Relaxed structures from a DFT study of anatase TiO2 with 2 V for Ti and 2 N for O in 8 formula units; lowest arrangement found, stress-free

They can include metastable forms, forms that only their symmetry keeps from distorting, and reference structures, such as a clean host or a free molecule. Many lattices were held, and may come from another functional. Learned potentials proposed many of the starting structures, and made any amorphous part.

A crystal, started in the anatase structure (Ti3VNO7), loosely relaxed in PBEsol with the lattice free:
{"group": "C2/m", "cell": {"a": 7.705, "b": 7.428, "c": 9.361, "beta": 91.09}, "sites": [["N", "4i", 0.1214, 0, 0.0854], ["O", "4i", 0.1254, 0.5, 0.669], ["O", "4i", 0.1258, 0.5, 0.0854], ["O", "4i", 0.1282, 0, 0.6698], ["O", "8j", 0.1236, 0.2482, 0.4159], ["O", "8j", 0.1241, 0.2441, 0.8393], ["Ti", "4i", 0.1067, 0.5, 0.8792], ["Ti", "8j", 0.1317, 0.2478, 0.6233], ["V", "4i", 0.0995, 0, 0.8865]]}

A crystal, started in the anatase structure (Ti3VNO7), loosely relaxed in PBEsol with the lattice free:
{"group": "C2/m", "cell": {"a": 7.722, "b": 7.46, "c": 9.385, "beta": 90.31}, "sites": [["N", "4i", 0.1224, 0.5, 0.4031], ["O", "4i", 0.1239, 0, 0.8318], ["O", "4i", 0.1287, 0.5, 0.8339], ["O", "4i", 0.1289, 0, 0.4275], ["O", "8j", 0.125, 0.2504, 0.084], ["O", "8j", 0.1295, 0.2453, 0.6631], ["Ti", "4i", 0.136, 0.5, 0.6286], ["Ti", "8j", 0.1202, 0.246, 0.8772], ["V", "4i", 0.1637, 0, 0.6154]]}

A crystal, started in the anatase structure (Ti3VNO7), relaxed in PBEsol with the lattice free:
{"group": "P2_1", "cell": {"a": 5.358, "b": 5.366, "c": 9.359, "beta": 90.25}, "sites": [["N", "2a", 0.4945, 0.7629, 0.9771], ["O", "2a", 0.0006, 0.7362, 0.0398], ["O", "2a", 0.0007, 0.2451, 0.5404], ["O", "2a", 0.2486, 0.992, 0.2882], ["O", "2a", 0.2503, 0.5036, 0.7985], ["O", "2a", 0.2514, 0.9979, 0.7104], ["O", "2a", 0.2528, 0.4919, 0.2057], ["O", "2a", 0.499, 0.7428, 0.5425], ["Ti", "2a", 0.0047, 0.7319, 0.2403], ["Ti", "2a", 0.2429, 0.9951, 0.4998], ["Ti", "2a", 0.4923, 0.2456, 0.2523], ["V", "2a", 0.2729, 0.5468, 0.9913]]}

A crystal, started in the anatase structure (Ti3VNO7), relaxed in r2SCAN+rVV10 with the lattice free:
{"group": "P2_1", "cell": {"a": 5.361, "b": 5.372, "c": 9.343, "beta": 90.36}, "sites": [["N", "2a", 0.4928, 0.7625, 0.9777], ["O", "2a", 0.0001, 0.2441, 0.5401], ["O", "2a", 0.0012, 0.2359, 0.9609], ["O", "2a", 0.2481, 0.9916, 0.2876], ["O", "2a", 0.2503, 0.5043, 0.7977], ["O", "2a", 0.2515, 0.4919, 0.2058], ["O", "2a", 0.2527, 0.9984, 0.7107], ["O", "2a", 0.4999, 0.7432, 0.5421], ["Ti", "2a", 0.0019, 0.7324, 0.2401], ["Ti", "2a", 0.2428, 0.9945, 0.4998], ["Ti", "2a", 0.4904, 0.2454, 0.2523], ["V", "2a", 0.2724, 0.5477, 0.9916]]}

A crystal, started in the anatase structure (Ti3VNO7), relaxed in LDA with the lattice free:
{"group": "P2_1", "cell": {"a": 5.311, "b": 5.32, "c": 9.27, "beta": 90.38}, "sites": [["N", "2a", 0.4938, 0.7632, 0.9772], ["O", "2a", 0.0007, 0.2443, 0.5407], ["O", "2a", 0.0026, 0.2369, 0.9616], ["O", "2a", 0.2483, 0.9915, 0.2875], ["O", "2a", 0.2499, 0.4915, 0.2049], ["O", "2a", 0.2499, 0.5036, 0.7975], ["O", "2a", 0.254, 0.9985, 0.711], ["O", "2a", 0.4992, 0.7425, 0.5422], ["Ti", "2a", 0.002, 0.7337, 0.2409], ["Ti", "2a", 0.2445, 0.9943, 0.4996], ["Ti", "2a", 0.4915, 0.2463, 0.2508], ["V", "2a", 0.2703, 0.5455, 0.9917]]}
